Relaxed structures: Pm-3m BaMoO3(110) on F-43m CdS(110)

1 cell of BaMoO3(110) on 1 of CdS(110), with [001] along [1-10]; the film is strained by +2.9% and +2.9% in the plane and −1.9% along its normal. The learned potential PET-MAD placed the film on the substrate, for up to three pairs of terminations. DFT then relaxed up to 6 Å on each side of the interface, with the rest of the substrate held and the rest of the film rigid, and the same atoms of each slab alone.

The interface (5 Ba, 11 Cd, 5 Mo, 15 O and 11 S atoms), relaxed in r2SCAN+rVV10:
47
Lattice="4.1451 0 0 0 5.862 0 0 0 50.4" pbc="T T F"
S 2.08 1.59 7.457
Cd 0.007 0.443 8.106
Cd 2.078 2.965 9.555
S 0.005 4.418 9.723
S 2.076 1.511 11.695
Cd 0.003 0.048 11.789
Cd 2.072 2.931 13.799
S 0 4.396 13.799
Cd 0 0 15.872
S 2.072 1.466 15.872
Cd 2.072 2.931 17.944
S 0 4.396 17.944
Cd 0 0 20.017
S 2.072 1.466 20.017
Cd 2.072 2.931 22.09
S 0 4.396 22.09
Cd 4.136 0.07 24.086
S 2.063 1.517 24.198
Cd 2.054 3.045 26.236
S 4.127 4.452 26.161
Cd 4.134 0.146 28.077
S 2.061 1.673 28.36
O 2.041 4.679 29.285
Ba 4.121 3.216 30.41
O 4.119 0.231 30.538
Mo 2.048 0.184 30.562
O 2.047 1.738 31.832
O 2.047 4.679 31.983
Ba 4.12 0.222 33.32
Mo 2.047 3.146 33.279
O 4.12 3.154 33.266
O 2.047 1.685 34.667
O 2.047 4.624 34.717
Mo 2.047 0.265 36.089
O 4.12 0.264 36.087
Ba 4.12 3.196 36.089
O 2.05 1.727 37.487
O 2.046 4.665 37.488
Ba 4.119 0.306 38.854
Mo 2.044 3.201 38.883
O 4.12 3.191 38.916
O 2.046 4.733 40.177
O 2.043 1.79 40.383
O 4.103 0.258 41.625
Mo 2.058 0.088 41.663
Ba 4.118 3.164 41.697
O 2.034 4.749 42.957

The strained slab of Pm-3m BaMoO3(110) alone (5 Ba, 5 Mo and 15 O atoms), relaxed in r2SCAN+rVV10:
25
Lattice="4.1451 0 0 0 5.862 0 0 0 26.88" pbc="T T F"
O 2.048 4.676 6.647
Ba 4.117 3.192 7.782
Mo 2.041 0.121 7.874
O 4.122 0.27 7.867
O 2.046 1.768 9.14
O 2.049 4.75 9.389
Mo 2.047 3.148 10.62
O 4.119 3.166 10.598
Ba 4.118 0.245 10.661
O 2.046 1.689 12.004
O 2.046 4.628 12.078
Mo 2.046 0.269 13.436
O 4.119 0.268 13.434
Ba 4.119 3.2 13.436
O 2.048 1.731 14.834
O 2.044 4.669 14.835
Ba 4.117 0.309 16.201
Mo 2.043 3.204 16.23
O 4.119 3.195 16.264
O 2.045 4.737 17.524
O 2.041 1.794 17.73
Mo 2.057 0.091 19.01
O 4.102 0.262 18.972
Ba 4.117 3.167 19.044
O 2.033 4.753 20.305
